Relaxed surfaces of Os2Ga5Si (C2/m)

Miller indices refer to the conventional cell with roughly a = 9.0 Å, b = 9.1 Å, c = 6.8 Å, beta = 90.5°. A slab's termination, or an adsorbate's site, needn't be the most stable one. Unless it was free, the lattice is the bulk crystal's, which may come from another functional.

A (20-1) slab (30 Ga, 12 Os and 6 Si atoms), relaxed in r2SCAN:
48
Lattice="9.4412 0 0 -4.7206 8.1417 0 0 0 25.3933" pbc="T T F"
Si 4.701 5.16 7.175
Ga 6.632 3.422 7.358
Ga 1.54 6.743 8.3
Ga -1.47 6.755 8.266
Os 4.743 0.549 8.577
Ga 7.23 1.259 8.606
Ga 2.253 1.205 8.662
Ga 4.381 3.01 8.877
Os 3.307 5.264 9.134
Os 6.234 5.277 9.111
Ga 4.746 7.418 9.078
Os 0.032 1.664 9.664
Ga 1.441 3.742 9.671
Ga -1.377 3.803 9.907
Si 4.748 0.244 10.792
Ga -2.409 6.637 10.946
Ga 2.477 6.654 10.94
Si 4.804 4.866 10.987
Ga 1.514 1.295 11.626
Ga 7.98 1.284 11.611
Os 0.039 3.399 12.133
Ga 0.034 5.832 12.423
Ga 2.411 3.945 12.611
Os -1.422 7.992 12.697
Os 1.482 7.992 12.697
Ga 7.132 3.897 12.783
Ga 4.755 2.01 12.97
Os 4.76 4.443 13.261
Ga -3.207 6.547 13.768
Ga 3.26 6.558 13.783
Ga 2.311 1.205 14.448
Si 0.084 2.976 14.406
Ga 7.197 1.188 14.453
Si 0.028 7.597 14.601
Ga 3.344 4.039 15.486
Ga 6.162 4.1 15.722
Os 4.752 6.178 15.729
Ga 0.025 0.424 16.316
Os -1.413 2.578 16.259
Os 1.513 2.565 16.282
Ga -0.34 4.832 16.517
Ga -2.468 6.637 16.732
Ga 2.509 6.582 16.788
Os 0.022 7.293 16.816
Ga 3.251 1.086 17.127
Ga 6.261 1.099 17.093
Ga 1.912 4.42 18.036
Si -0.02 2.682 18.218
